Relaxed point defects in OCAl2 (Pna21)

Each is one defect in a periodic cell, named by the atoms that it adds and removes. Nearby atoms may have rearranged, and its site needn't be the most stable one. Unless it was free, the lattice is the bulk crystal's, which may come from another functional.

One interstitial O atom (Al32C16O17, charge -2), loosely relaxed in r2SCAN:
65
Lattice="-5.603 -6.2586 5.0731 5.603 -6.2586 5.0731 -5.603 6.2586 5.0731" pbc="T T T"
O -0.366 -0.805 2.466
Al -0.446 -3.919 4.292
Al -3.285 0.903 4.279
Al -0.356 -0.764 4.362
O -2.268 -4.005 4.715
Al -3.02 -2.274 4.7
C -2.162 -0.493 4.746
O 0.43 -5.484 5.014
O 3.269 -3.893 5.049
C 0.528 -2.375 4.985
C -4.999 3.93 5.013
O -5.13 -5.488 5.059
C -4.927 -2.351 5.126
O -5.095 0.753 5.072
O -2.365 2.416 5.075
O -2.036 -2.328 6.394
Al -2.229 -0.583 6.707
Al -0.197 -2.443 6.776
Al -5.097 3.871 6.92
Al -2.318 -6.988 6.995
Al -5.135 -5.449 6.979
Al 0.381 -5.422 6.981
Al 3.22 -3.926 6.981
Al -5.105 0.771 6.985
Al -2.339 2.305 7.009
Al 0.479 -8.66 7.093
Al 3.264 -6.981 7.085
Al -5.175 -2.463 7.064
Al -2.465 -3.857 7.28
C 2.18 -5.425 7.45
C -6.094 2.322 7.449
O -3.223 -8.63 7.61
O 2.384 -8.614 7.623
C -3.366 -5.529 7.626
C -6.2 -3.999 7.594
O -6.021 -0.795 7.634
O -0.444 -0.707 7.575
C -3.307 0.74 7.586
O -0.426 -7.057 7.657
C -0.616 -4.038 7.74
O -3.655 -2.646 8.002
Al -6.054 -3.877 9.521
Al -8.808 -2.245 9.488
Al -0.446 -0.844 9.511
Al -8.816 0.735 9.462
Al -3.215 0.701 9.538
Al -0.392 -10.118 9.566
Al -3.233 -8.564 9.556
Al -0.367 -7.11 9.57
Al -3.21 -5.524 9.555
Al -0.444 -3.872 9.617
Al -6.048 -0.852 9.576
Al -3.327 -2.297 9.697
C -2.186 -7.066 10.122
O -5.086 -5.467 10.152
O -2.377 -3.919 10.211
C -7.836 -0.75 10.158
C -2.224 -0.807 10.196
C -5.129 -2.354 10.276
Al -2.326 -7.039 12.046
Al -5.123 -5.421 12.085
Al -2.357 -3.961 12.139
C -3.336 -5.524 12.621
O -2.992 -8.596 12.728
C -6.148 -3.932 12.726

One interstitial O atom (Al32C16O17, charge -1, atomic moments summing to 0.6 μB), loosely relaxed in r2SCAN:
65
Lattice="-5.603 -6.2586 5.0731 5.603 -6.2586 5.0731 -5.603 6.2586 5.0731" pbc="T T T"
O -0.385 -0.799 2.463
Al -0.316 -0.774 4.349
Al -0.455 -3.925 4.36
Al -3.362 0.918 4.415
Al -3.073 -2.307 4.613
C -2.174 -0.539 4.713
O -2.304 -4.039 4.869
C 0.541 -2.368 4.982
C -5.012 3.906 5.026
O -5.136 -5.498 5.063
O 0.471 -5.495 5.051
O 3.244 -3.914 5.072
C -4.94 -2.349 5.118
O -5.144 0.765 5.091
O -2.361 2.392 5.088
O -1.966 -2.213 6.3
Al -0.127 -2.403 6.78
Al -2.236 -0.56 6.81
Al -5.107 3.853 6.942
Al -2.325 -6.986 6.991
Al 3.269 -7.01 7.035
Al -5.131 -5.443 6.981
Al 0.41 -5.447 7.011
Al 3.227 -3.947 7.015
Al -5.159 0.785 7.01
Al -2.338 2.339 7.014
Al 0.475 -8.664 7.078
Al -2.442 -3.851 7.097
Al -5.166 -2.451 7.056
C -6.124 2.331 7.52
O -3.226 -8.619 7.612
O 2.39 -8.631 7.637
C -3.353 -5.503 7.598
C 2.218 -5.473 7.574
C -6.187 -3.986 7.598
O -6.021 -0.797 7.64
O -0.44 -0.683 7.589
C -3.338 0.783 7.558
O -0.422 -7.058 7.653
C -0.607 -4.017 7.673
O -3.585 -2.597 7.912
Al -3.202 -5.519 9.519
Al -6.04 -3.874 9.519
Al -8.818 -2.261 9.49
Al -0.434 -0.842 9.528
Al -8.824 0.704 9.48
Al -3.221 0.71 9.508
Al -0.397 -10.127 9.573
Al -3.227 -8.568 9.561
Al -0.39 -7.119 9.569
Al -0.475 -3.86 9.56
Al -3.306 -2.311 9.637
Al -6.035 -0.864 9.582
C -2.2 -7.062 10.126
O -5.098 -5.471 10.151
O -2.356 -3.92 10.188
C -7.827 -0.78 10.154
C -2.233 -0.799 10.162
C -5.092 -2.367 10.255
Al -2.339 -7.045 12.051
Al -5.114 -5.403 12.092
Al -2.353 -3.975 12.11
C -3.331 -5.518 12.64
O -3.028 -8.614 12.722
C -6.154 -3.924 12.731

One interstitial C atom (Al32C17O16, charge +2), loosely relaxed in r2SCAN:
65
Lattice="-5.603 -6.2586 5.0731 5.603 -6.2586 5.0731 -5.603 6.2586 5.0731" pbc="T T T"
O -0.404 -0.761 2.504
Al -0.384 -3.865 4.404
Al -3.264 -2.26 4.424
Al -3.265 0.741 4.422
Al -0.443 -0.834 4.467
O -5.158 -5.48 4.952
O 0.457 -5.483 5.04
O -2.383 -3.904 4.968
O 3.244 -3.893 5.04
C -5.05 -2.343 5.017
C 0.577 -2.339 5.042
C -2.248 -0.783 5.026
O -5.164 0.785 5.034
O -2.358 2.355 5.035
C -5.028 3.905 5.016
Al -2.212 -7.176 6.776
Al -5.358 -5.45 6.831
Al -2.306 -3.799 6.835
Al -5.146 -2.388 6.933
Al -2.366 -0.727 6.943
Al -5.136 3.875 6.94
Al 3.221 -6.98 6.958
Al 0.431 -5.416 6.963
Al 3.223 -3.967 6.969
Al 0.458 -2.393 6.959
Al -5.158 0.837 6.959
Al -2.385 2.284 6.967
C -3.364 -5.549 7.132
O -3.229 -8.558 7.545
O -0.48 -7.029 7.532
O 2.353 -8.59 7.588
C 2.219 -5.471 7.574
C -6.157 -3.912 7.556
C -0.596 -3.912 7.565
O -3.251 -2.378 7.568
O -6.008 -0.781 7.559
O -0.461 -0.781 7.594
C -3.369 0.776 7.566
C -6.118 2.36 7.582
C -3.403 -5.359 8.376
Al -8.868 0.756 9.371
Al -0.497 -10.078 9.476
Al -3.229 -8.53 9.521
Al -0.436 -7.071 9.51
Al -6.066 -3.886 9.501
Al -0.467 -3.871 9.509
Al -8.846 -2.334 9.476
Al -3.212 -2.293 9.542
Al -0.451 -0.866 9.496
Al -5.972 -0.834 9.476
Al -3.244 0.755 9.487
C -7.821 -0.775 9.933
C -5.025 -2.374 10.093
C -2.229 -0.753 10.117
C -2.215 -7.045 10.151
O -5.278 -5.487 10.229
O -2.285 -3.818 10.237
Al -3.315 -5.46 10.318
Al -5.125 -2.4 12.015
Al -2.276 -7.07 12.113
Al -5.297 -5.416 12.126
Al -2.298 -3.852 12.123
C -3.379 -5.447 12.455
O -3.252 -8.63 12.642
C -6.205 -3.85 12.646

One interstitial C atom (Al32C17O16, charge +4), loosely relaxed in r2SCAN:
65
Lattice="-5.603 -6.2586 5.0731 5.603 -6.2586 5.0731 -5.603 6.2586 5.0731" pbc="T T T"
O -0.363 -0.768 2.531
Al -0.434 -3.836 4.429
Al -3.234 -2.211 4.454
Al -0.425 -0.822 4.453
Al -3.227 0.782 4.453
O -5.151 -5.452 4.934
O -2.386 -3.867 4.947
C -5.013 3.928 5.038
O 0.408 -5.46 5.077
O 3.268 -3.909 5.108
C -5.008 -2.372 5.093
C 0.532 -2.333 5.12
C -2.215 -0.73 5.058
O -5.146 0.812 5.103
O -2.327 2.418 5.069
C -2.745 -6.349 5.977
Al -5.223 -5.485 6.879
Al -2.328 -3.871 6.879
Al 3.239 -6.971 6.998
C -3.229 -5.693 7.029
Al 0.437 -5.406 7.015
Al 3.3 -4.003 7.026
Al -5.104 -2.42 7.003
Al 0.395 -2.398 7.017
Al -2.363 -0.726 6.975
Al -5.14 0.886 7.012
Al -2.369 2.311 7.028
Al -5.112 3.89 6.97
O 2.336 -8.581 7.61
C 2.232 -5.451 7.61
C -6.081 -3.963 7.588
C -0.612 -3.931 7.614
O -3.248 -2.406 7.602
O -6.079 -0.773 7.579
O -0.459 -0.771 7.617
C -3.361 0.78 7.622
C -6.142 2.39 7.591
O -3.243 -8.618 7.705
O -0.405 -7.025 7.679
Al -2.231 -7.078 8.004
Al -9.002 0.973 9.236
Al -0.488 -10.077 9.511
Al -6.046 -3.862 9.511
Al -0.46 -3.853 9.528
Al -8.863 -2.371 9.48
Al -3.247 -2.272 9.538
Al -5.941 -0.764 9.485
Al -0.456 -0.846 9.518
Al -3.231 0.73 9.541
Al -3.308 -8.688 9.645
Al -0.262 -7.056 9.641
C -2.223 -7.04 9.964
C -7.89 -0.656 9.967
O -5.16 -5.462 10.132
C -5.075 -2.312 10.11
O -2.378 -3.877 10.151
C -2.228 -0.784 10.159
Al -3.318 -5.462 10.322
Al -2.255 -7.086 12.011
Al -5.157 -2.357 12.042
Al -5.308 -5.428 12.093
Al -2.308 -3.805 12.082
C -3.354 -5.474 12.38
O -3.133 -8.595 12.67
C -6.169 -3.857 12.671

One interstitial C atom (Al32C17O16, charge -2), loosely relaxed in r2SCAN:
65
Lattice="-5.603 -6.2586 5.0731 5.603 -6.2586 5.0731 -5.603 6.2586 5.0731" pbc="T T T"
Al 0.483 -2.373 1.931
O -0.432 -0.765 2.538
Al -0.459 -3.865 4.477
Al -3.269 -2.283 4.456
Al -0.435 -0.819 4.483
Al -3.268 0.734 4.466
C -5.104 -2.34 4.951
C -2.242 -0.786 5.033
O 0.451 -5.487 5.06
O -5.093 -5.398 5.081
O -2.371 -3.875 5.096
O 3.215 -3.914 5.05
C 0.551 -2.348 5.079
O -5.17 0.754 5.11
O -2.338 2.348 5.058
C -4.978 3.868 5.111
Al -5.356 -2.373 6.858
Al -2.343 -6.967 6.978
Al 3.256 -6.985 6.972
Al -5.191 -5.413 6.956
Al 0.421 -5.408 6.988
Al 3.163 -3.979 7.001
Al -2.498 -3.858 7.018
Al 0.399 -2.312 7.003
Al -2.353 -0.969 6.979
Al -5.14 0.822 7.025
Al -2.348 2.263 6.991
O -3.707 -2.261 7.442
O -3.229 -8.606 7.63
O 2.379 -8.601 7.598
O -0.469 -7.01 7.578
C -3.385 -5.46 7.601
C 2.2 -5.508 7.615
C -0.511 -3.952 7.628
C -6.244 -3.922 7.563
O -6.116 -0.752 7.59
O -0.144 -0.578 7.577
C -3.315 0.712 7.557
C -6.11 2.364 7.628
C -1.401 -2.663 8.023
Al -3.101 -2.358 9.348
Al -0.568 -1.146 9.317
Al -0.444 -10.164 9.466
Al -0.467 -7.066 9.505
Al -3.245 -5.515 9.526
Al -6.025 -3.849 9.484
Al -6.004 -0.862 9.533
Al -8.886 0.74 9.535
Al -3.23 0.705 9.48
Al -3.248 -8.565 9.552
Al -0.461 -3.865 9.561
Al -8.819 -2.297 9.55
C -2.26 -7.045 10.14
O -5.134 -5.462 10.126
C -4.95 -2.365 10.095
C -7.815 -0.771 10.129
C -2.24 -0.766 10.147
O -2.312 -4.013 10.234
Al -5.123 -2.364 12.023
Al -2.375 -6.957 12.068
Al -5.076 -5.313 12.07
Al -2.304 -3.935 12.097
C -6.159 -3.858 12.62
O -3.249 -8.586 12.688
C -3.297 -5.409 12.695

One interstitial C atom (Al32C17O16, charge -4), loosely relaxed in r2SCAN:
65
Lattice="-5.603 -6.2586 5.0731 5.603 -6.2586 5.0731 -5.603 6.2586 5.0731" pbc="T T T"
Al 0.54 -2.26 1.866
O -0.615 -0.818 2.496
Al -0.304 -3.787 4.326
Al -3.173 -2.265 4.436
Al -0.416 -0.762 4.434
Al -3.251 0.776 4.369
O -2.092 -3.718 4.494
Al -3.023 -5.379 4.649
C -5.025 -2.398 4.935
C -2.226 -0.692 5
C -5.023 3.997 5.01
O 0.46 -5.441 5.054
O 3.19 -3.868 5.067
C 0.587 -2.275 5.079
O -5.095 0.755 5.075
O -2.429 2.368 5.059
C -3.65 -4.742 6.378
Al -4.736 -3.042 6.735
Al -2.299 -7.134 6.947
Al 3.184 -7.049 6.9
Al -5.347 -5.51 6.875
Al -2.362 -0.678 6.911
Al 0.393 -5.418 6.988
Al 3.219 -3.938 6.99
Al 0.421 -2.389 7.002
Al -5.107 0.818 7.024
Al -2.364 2.274 6.982
Al -7.86 2.289 7.275
O -3.245 -2.131 7.438
C 2.214 -5.488 7.514
Al -2.446 -3.903 7.52
C -5.956 2.421 7.503
O -3.17 -8.696 7.637
O 2.346 -8.579 7.594
O -0.433 -7.036 7.637
C -3.567 -5.905 7.569
C -6.228 -3.933 7.639
O -0.481 -0.778 7.574
O -6.13 -0.576 7.647
C -3.32 0.794 7.618
C -0.544 -3.917 7.697
Al -0.517 -10.158 9.448
Al -3.249 -5.378 9.451
Al -6.017 -3.852 9.523
Al -3.283 -2.584 9.53
Al -8.827 -2.227 9.514
Al -5.984 -0.865 9.465
Al -0.601 -0.875 9.499
Al -3.25 0.661 9.521
Al -3.218 -8.489 9.559
Al -0.428 -7.097 9.595
Al -0.463 -3.854 9.695
O -0.221 -11.784 10.137
C -2.39 -0.961 10.079
C -7.737 -0.814 10.127
C -2.236 -6.958 10.15
O -5.162 -5.46 10.21
C -5.064 -2.351 10.189
O -2.171 -3.982 10.525
Al -2.308 -6.925 12.095
Al -5.121 -5.419 12.126
Al -5.131 -2.4 12.083
C -6.175 -3.913 12.613
O -3.261 -8.602 12.668
C -3.369 -5.489 12.832

One interstitial C atom (Al32C17O16, charge +3, atomic moments summing to 0.5 μB), loosely relaxed in r2SCAN:
65
Lattice="-5.603 -6.2586 5.0731 5.603 -6.2586 5.0731 -5.603 6.2586 5.0731" pbc="T T T"
O -0.366 -0.759 2.525
Al -0.45 -3.843 4.433
Al -0.428 -0.82 4.447
Al -3.231 -2.226 4.453
Al -3.23 0.787 4.452
O -5.144 -5.453 4.931
O -2.377 -3.871 4.942
C -5.008 3.923 5.035
O 0.409 -5.468 5.079
O 3.261 -3.916 5.106
C -5.004 -2.375 5.098
C 0.524 -2.334 5.116
C -2.221 -0.732 5.053
O -5.147 0.809 5.103
O -2.332 2.418 5.073
C -2.662 -6.48 6.106
Al -5.187 -5.456 6.886
Al -2.351 -3.894 6.88
Al 3.253 -6.961 6.998
Al 0.436 -5.407 7.021
Al 3.294 -3.99 7.026
Al -5.108 -2.413 7.006
Al 0.401 -2.393 7.016
Al -2.363 -0.731 6.973
Al -5.147 0.882 7.017
Al -2.381 2.311 7.031
Al -5.11 3.888 6.971
C -3.24 -5.657 7.053
O 2.342 -8.574 7.607
C 2.236 -5.445 7.607
C -6.094 -3.949 7.592
C -0.613 -3.922 7.602
O -3.246 -2.391 7.605
O -6.08 -0.768 7.577
O -0.457 -0.764 7.616
C -3.363 0.773 7.62
C -6.15 2.391 7.589
O -3.276 -8.658 7.734
O -0.363 -7.023 7.715
Al -2.244 -7.084 7.972
Al -8.953 0.919 9.235
Al -0.476 -10.085 9.51
Al -6.051 -3.854 9.514
Al -0.455 -3.851 9.515
Al -8.839 -2.32 9.497
Al -3.246 -2.266 9.534
Al -5.996 -0.779 9.503
Al -0.443 -0.838 9.527
Al -3.244 0.723 9.542
Al -3.309 -8.684 9.646
Al -0.27 -7.065 9.64
C -7.92 -0.597 9.906
C -2.218 -7.056 9.968
O -5.173 -5.463 10.119
O -2.367 -3.87 10.13
C -5.068 -2.31 10.116
C -2.223 -0.782 10.159
Al -3.313 -5.467 10.271
Al -2.27 -7.068 12.014
Al -5.155 -2.352 12.048
Al -5.3 -5.417 12.084
Al -2.317 -3.811 12.067
C -3.366 -5.453 12.343
O -3.152 -8.589 12.664
C -6.179 -3.851 12.669

One interstitial C atom (Al32C17O16, charge -1, atomic moments summing to 0.5 μB), loosely relaxed in r2SCAN:
65
Lattice="-5.603 -6.2586 5.0731 5.603 -6.2586 5.0731 -5.603 6.2586 5.0731" pbc="T T T"
O -0.429 -0.773 2.542
Al -0.453 -3.871 4.448
Al -3.263 -2.276 4.445
Al -0.438 -0.825 4.476
Al -3.273 0.735 4.477
O 3.219 -3.91 5.05
C -5.083 -2.353 4.99
C -2.24 -0.785 5.034
O -5.142 -5.47 5.058
O 0.445 -5.489 5.05
O -2.371 -3.892 5.072
C 0.555 -2.359 5.071
O -5.162 0.749 5.117
O -2.345 2.35 5.061
C -4.994 3.888 5.088
Al -5.313 -2.383 6.901
Al -2.348 -6.984 6.971
Al 3.246 -6.974 6.993
Al -5.201 -5.427 6.971
Al 0.422 -5.428 6.973
Al 3.168 -3.975 6.994
Al -2.558 -3.863 6.953
Al 0.431 -2.266 6.98
Al -2.283 -0.966 6.987
Al -5.128 0.807 7.022
Al -2.353 2.252 6.993
Al -5.12 3.879 6.993
O -3.634 -2.331 7.516
O -3.24 -8.614 7.618
O 2.373 -8.596 7.6
O -0.47 -7.004 7.581
C -3.383 -5.466 7.58
C 2.188 -5.485 7.623
C -6.24 -3.926 7.567
O -6.102 -0.767 7.589
O -0.205 -0.574 7.612
C -3.305 0.687 7.558
C -6.115 2.352 7.599
C -0.562 -3.986 7.668
C -1.315 -2.708 7.907
Al -3.118 -2.315 9.413
Al -0.474 -0.948 9.445
Al -0.458 -10.149 9.475
Al -3.242 -8.563 9.54
Al -0.454 -7.073 9.517
Al -3.251 -5.508 9.512
Al -6.034 -3.852 9.491
Al -8.823 -2.304 9.545
Al -6.012 -0.86 9.529
Al -8.876 0.728 9.513
Al -3.231 0.709 9.481
Al -0.48 -3.86 9.608
C -2.256 -7.037 10.123
O -5.137 -5.465 10.125
C -4.966 -2.357 10.103
C -7.822 -0.778 10.12
O -2.337 -3.963 10.198
C -2.227 -0.751 10.165
Al -5.138 -2.361 12.023
Al -2.364 -6.955 12.051
Al -5.097 -5.314 12.066
Al -2.322 -3.93 12.09
C -6.166 -3.852 12.631
O -3.277 -8.588 12.673
C -3.313 -5.419 12.675

One interstitial C atom (Al32C17O16, charge -3, atomic moments summing to 0.4 μB), loosely relaxed in r2SCAN:
65
Lattice="-5.603 -6.2586 5.0731 5.603 -6.2586 5.0731 -5.603 6.2586 5.0731" pbc="T T T"
O -0.537 -0.815 2.505
Al -0.323 -3.81 4.286
Al -3.174 -2.284 4.421
Al -3.255 0.763 4.385
O -2.098 -3.733 4.463
Al -0.421 -0.79 4.452
Al -3.043 -5.375 4.624
C -5.018 -2.394 4.941
C -2.233 -0.719 5.019
C -5.024 3.996 5.011
O 0.455 -5.443 5.053
O 3.196 -3.879 5.067
C 0.58 -2.311 5.066
O -5.102 0.743 5.07
O -2.424 2.364 5.061
C -3.644 -4.686 6.355
Al -4.742 -3.018 6.742
Al 3.208 -7.029 6.927
Al -5.306 -5.489 6.884
Al -2.364 -0.692 6.936
Al -5.093 3.943 6.924
Al -2.293 -7.096 6.975
Al 0.405 -5.419 6.992
Al 3.229 -3.943 7.001
Al 0.433 -2.393 6.997
Al -5.124 0.786 7.012
Al -2.381 2.284 6.984
Al -7.909 2.286 7.216
C -6.011 2.384 7.442
C 2.221 -5.485 7.535
Al -2.386 -3.925 7.459
O -3.217 -8.66 7.623
O 2.348 -8.58 7.574
O -0.428 -7.036 7.634
C -3.455 -5.737 7.622
C -6.215 -3.937 7.641
O -3.22 -2.173 7.578
O -0.486 -0.784 7.575
C -3.337 0.79 7.618
C -0.524 -3.913 7.714
O -6.141 -0.6 7.654
Al -0.514 -10.157 9.455
Al -3.261 -5.443 9.534
Al -6.043 -3.86 9.529
Al -3.292 -2.455 9.53
Al -8.829 -2.229 9.519
Al -6.005 -0.861 9.476
Al -0.583 -0.865 9.502
Al -3.256 0.686 9.53
Al -3.224 -8.512 9.561
Al -0.423 -7.103 9.585
Al -0.444 -3.863 9.7
O -0.157 -11.784 10.124
C -2.364 -0.906 10.11
C -7.76 -0.803 10.147
C -2.231 -6.992 10.155
O -5.158 -5.477 10.206
C -5.069 -2.36 10.173
O -2.263 -3.969 10.388
Al -2.31 -6.949 12.1
Al -5.148 -5.422 12.132
Al -5.138 -2.395 12.075
C -6.191 -3.902 12.616
O -3.257 -8.603 12.669
C -3.382 -5.498 12.796

One interstitial Al atom (Al33C16O16, charge +3), loosely relaxed in r2SCAN:
65
Lattice="-5.603 -6.2586 5.0731 5.603 -6.2586 5.0731 -5.603 6.2586 5.0731" pbc="T T T"
O -0.496 -0.784 2.448
Al 0.291 -4.054 3.877
Al -0.348 -0.774 4.342
Al -3.383 -2.3 4.448
Al 2.414 -5.554 4.513
Al -3.25 -5.476 4.471
Al -3.218 0.67 4.457
C -5.018 3.942 4.78
C 0.549 -2.431 4.907
O 0.526 -5.501 5.045
O -5.161 0.758 4.964
O -5.181 -5.44 5.103
O 3.235 -3.913 5.099
C -5.124 -2.291 5.09
O -2.37 2.3 5.1
O -2.56 -3.829 5.224
C -2.139 -0.952 5.174
Al -1.1 -2.764 5.737
Al -5.229 0.731 6.829
Al -5.147 3.942 6.765
Al 0.385 -8.626 6.998
Al -2.368 -6.991 6.995
Al 3.199 -7.013 6.962
Al -5.226 -5.402 7.005
Al 0.385 -5.382 6.971
Al 3.224 -3.975 7.029
Al -5.235 -2.376 7.006
Al -2.395 2.316 7.022
Al -2.421 -0.697 7.143
Al -2.626 -4.035 7.205
C -6.144 2.363 7.264
O -3.299 -8.605 7.529
C -0.708 -3.791 7.49
O 2.328 -8.599 7.63
O -0.499 -6.98 7.605
C 2.195 -5.494 7.614
C -6.199 -3.91 7.634
O -6.087 -0.765 7.617
C -3.482 -5.596 7.689
O -3.355 -2.344 7.67
Al 0.569 -2.313 7.728
O -0.484 -0.701 7.665
C -3.494 0.857 7.659
Al -0.48 -10.086 9.548
Al -0.504 -7.082 9.498
Al -6.058 -3.868 9.548
Al -3.201 -8.539 9.558
Al -3.325 -5.542 9.598
Al -0.569 -3.891 9.593
Al -8.708 -2.297 9.593
Al -3.307 -2.299 9.579
Al -6.042 -0.819 9.556
Al -0.456 -0.708 9.571
O -2.429 -3.907 10.11
C -2.236 -0.826 10.127
C -2.268 -7.017 10.172
O -5.195 -5.492 10.182
C -5.085 -2.345 10.169
C -7.833 -0.721 10.16
Al -2.356 -6.976 12.089
Al -5.195 -5.387 12.113
Al -2.419 -3.939 12.082
O -3.179 -8.61 12.719
C -3.386 -5.459 12.694
C -6.216 -3.886 12.707

One interstitial Al atom (Al33C16O16, charge +2, atomic moments summing to 0.4 μB), loosely relaxed in r2SCAN:
65
Lattice="-5.603 -6.2586 5.0731 5.603 -6.2586 5.0731 -5.603 6.2586 5.0731" pbc="T T T"
O -0.484 -0.792 2.492
Al 0.41 -3.96 4.039
Al -3.43 -2.3 4.402
Al -0.346 -0.753 4.386
Al -3.268 -5.495 4.454
Al -3.245 0.663 4.535
C -5.041 3.919 4.845
O -5.244 0.795 4.989
O -5.167 -5.46 5.098
O 0.525 -5.53 5.07
C -5.14 -2.27 5.097
C -2.15 -1.01 5.112
O -2.351 2.314 5.087
O -2.66 -3.856 5.226
O 3.337 -3.934 5.172
C 0.561 -2.313 5.194
Al -1.215 -2.8 5.637
Al -5.151 3.911 6.794
Al -5.231 0.786 6.879
Al 0.375 -8.62 6.991
Al -2.383 -7.002 6.985
Al 3.194 -6.985 6.959
Al -5.217 -5.423 7.011
Al 0.396 -5.4 6.967
Al -5.222 -2.361 7.013
Al -2.403 2.312 7.011
Al 3.252 -4 7.064
Al -2.374 -0.769 7.079
Al -2.639 -4.055 7.213
Al 0.591 -2.289 7.308
C -0.72 -3.796 7.432
O -3.3 -8.594 7.502
C -3.421 0.752 7.49
C -6.132 2.39 7.47
O 2.312 -8.6 7.602
O -0.509 -6.983 7.608
C -6.166 -3.912 7.639
O -6.089 -0.752 7.622
O -0.467 -0.696 7.644
C -3.479 -5.611 7.718
C 2.188 -5.492 7.678
O -3.343 -2.365 7.675
Al -0.533 -7.066 9.515
Al -6.061 -3.851 9.547
Al -0.546 -3.852 9.454
Al -0.449 -0.758 9.544
Al -3.179 0.781 9.46
Al -0.468 -10.088 9.575
Al -3.217 -8.637 9.572
Al -3.313 -5.551 9.627
Al -8.77 -2.299 9.571
Al -3.293 -2.271 9.593
Al -6.048 -0.803 9.559
O -2.385 -3.896 10.127
C -2.247 -0.762 10.112
C -7.85 -0.734 10.145
C -2.3 -7.067 10.169
O -5.208 -5.465 10.199
C -5.082 -2.334 10.164
Al -2.343 -6.985 12.083
Al -5.202 -5.364 12.124
Al -2.376 -3.937 12.1
O -3.175 -8.615 12.72
C -3.381 -5.458 12.67
C -6.224 -3.869 12.726

O in place of one C atom (Al32C15O17, charge +1, atomic moments summing to 0.4 μB), loosely relaxed in r2SCAN:
64
Lattice="-5.603 -6.2586 5.0731 5.603 -6.2586 5.0731 -5.603 6.2586 5.0731" pbc="T T T"
O -0.284 -0.73 2.508
Al -0.433 -3.849 4.404
Al -3.221 -2.259 4.44
Al -0.402 -0.839 4.447
Al -3.26 0.771 4.438
O -2.294 -3.845 4.941
O -5.166 -5.505 5.046
C -5.018 -2.353 5.044
C -2.212 -0.741 5.024
C -5.05 3.879 4.989
O 0.438 -5.472 5.051
O 3.267 -3.911 5.078
C 0.573 -2.361 5.091
O -5.163 0.774 5.063
O -2.351 2.385 5.071
Al -2.513 -3.948 6.876
Al -5.147 3.871 6.92
Al 3.252 -6.963 6.984
Al -5.042 -5.364 6.959
Al 0.408 -5.422 6.979
Al 3.27 -3.968 7.021
Al -5.123 -2.415 6.974
Al 0.39 -2.443 7.01
Al -2.349 -0.731 6.959
Al -5.177 0.833 7.002
Al -2.368 2.285 7.002
Al -2.292 -7.056 7.1
O -3.254 -8.595 7.615
O 2.356 -8.597 7.591
O -0.454 -7.038 7.624
C 2.21 -5.453 7.586
C -0.72 -3.984 7.567
C -6.118 -3.94 7.618
O -3.261 -2.334 7.628
O -6.076 -0.783 7.619
O -0.464 -0.793 7.601
C -3.374 0.774 7.59
C -6.159 2.375 7.552
O -3.36 -5.682 7.857
Al -0.451 -10.124 9.516
Al -6.062 -3.859 9.539
Al -0.492 -3.898 9.492
Al -3.26 -2.27 9.549
Al -0.451 -0.844 9.534
Al -3.254 0.736 9.52
Al -8.864 0.797 9.497
Al -3.237 -8.59 9.569
Al -0.4 -7.091 9.555
Al -8.835 -2.257 9.561
Al -6.071 -0.806 9.566
Al -3.272 -5.548 9.734
C -2.212 -7.068 10.104
O -5.122 -5.483 10.13
O -2.411 -3.925 10.116
C -5.066 -2.328 10.137
C -2.238 -0.777 10.145
C -7.883 -0.694 10.245
Al -2.331 -7.027 12.041
Al -5.185 -5.448 12.099
Al -2.368 -3.94 12.088
Al -5.142 -2.398 12.059
C -3.357 -5.497 12.623
O -3.198 -8.611 12.702
C -6.168 -3.912 12.662

O in place of one Al atom (Al31C16O17, charge +1), loosely relaxed in r2SCAN:
64
Lattice="-5.603 -6.2586 5.0731 5.603 -6.2586 5.0731 -5.603 6.2586 5.0731" pbc="T T T"
O -0.618 -1.088 2.64
Al -0.447 -3.906 4.423
Al -0.471 -0.89 4.439
Al -3.248 0.741 4.422
Al -3.243 -2.29 4.457
O -2.392 -3.9 5.035
O 3.321 -3.902 5.025
C -5.071 -2.383 5.036
C -5.019 3.88 4.996
O 0.451 -5.506 5.077
C 0.553 -2.398 5.115
C -2.267 -0.769 5.078
O -5.14 0.759 5.058
O -2.376 2.351 5.083
Al -2.43 -3.885 6.946
Al -5.247 3.851 6.944
Al 0.525 -8.543 6.964
Al 3.339 -7.008 7.003
Al -2.608 -6.912 7.026
Al 0.474 -5.429 6.999
Al 3.384 -4.016 6.97
Al 0.269 -2.457 6.992
Al -4.981 -2.257 6.98
Al -2.327 -0.674 6.985
Al -5.155 0.823 6.993
Al -2.487 2.347 7.052
O -5.097 -5.103 7.414
C -5.781 -3.992 7.356
O -3.331 -8.585 7.622
O 2.328 -8.634 7.596
O -0.329 -7.023 7.609
C 2.305 -5.456 7.57
C -3.656 -5.234 7.65
C -0.664 -4.018 7.611
O -3.186 -2.262 7.59
O -6.026 -0.808 7.577
O -0.493 -0.819 7.603
C -3.373 0.792 7.635
C -6.171 2.288 7.581
Al -0.433 -10.152 9.369
Al -8.897 0.735 9.441
Al -0.427 -7.083 9.495
Al -0.475 -3.899 9.529
Al -8.792 -2.276 9.511
Al -3.209 -2.288 9.535
Al -3.266 -8.559 9.563
Al -3.342 -5.454 9.621
Al -6.079 -0.82 9.553
Al -0.419 -0.81 9.593
Al -3.253 0.724 9.556
O 0.448 -11.719 9.691
C -2.25 -7.001 9.999
C -5.047 -2.363 10.042
C -2.232 -0.785 10.149
O -5.192 -5.535 10.188
O -2.364 -3.884 10.156
C -7.874 -0.721 10.205
Al -6.106 -3.921 10.333
Al -2.284 -7.03 11.956
Al -2.36 -3.976 12.075
Al -5.142 -5.543 12.204
C -6.172 -3.88 12.429
C -3.307 -5.541 12.575
O -2.869 -8.658 12.705
